Relaxed surfaces of Ga2Nb5O10 (Amm2)

Miller indices refer to the conventional cell with roughly a = 7.1 Å, b = 14.6 Å, c = 5.0 Å. A slab's termination, or an adsorbate's site, needn't be the most stable one. Unless it was free, the lattice is the bulk crystal's, which may come from another functional.

A (100) slab (4 Ga, 10 Nb and 20 O atoms), relaxed in r2SCAN:
34
Lattice="5.0856 0 0 -2.5428 7.3459 0 0 0 26.9377" pbc="T T F"
Ga 0.176 0 6.962
O 3.488 0 8.615
O 0.812 1.346 8.609
O 3.346 2.961 8.613
O 0.803 4.385 8.613
O -1.731 6 8.609
Nb 1.818 0 9.812
Nb 4.17 1.599 9.802
Nb 1.663 2.935 9.85
Nb -0.88 4.411 9.85
Nb 1.627 5.747 9.802
O 3.536 0 11.128
O 0.791 1.32 11.127
O 3.357 2.946 11.057
O 0.814 4.4 11.057
O -1.752 6.026 11.127
Ga 0.002 0 12.275
Ga 0.002 0 14.663
O 3.536 0 15.81
O 0.791 1.32 15.81
O -1.752 6.026 15.81
O 3.357 2.946 15.881
O 0.814 4.4 15.881
Nb 1.818 0 17.126
Nb 4.17 1.599 17.136
Nb 1.663 2.935 17.088
Nb -0.88 4.411 17.088
Nb 1.627 5.747 17.136
O 3.488 0 18.322
O 0.812 1.346 18.328
O 3.346 2.961 18.324
O 0.803 4.385 18.324
O -1.731 6 18.328
Ga 0.176 0 19.975
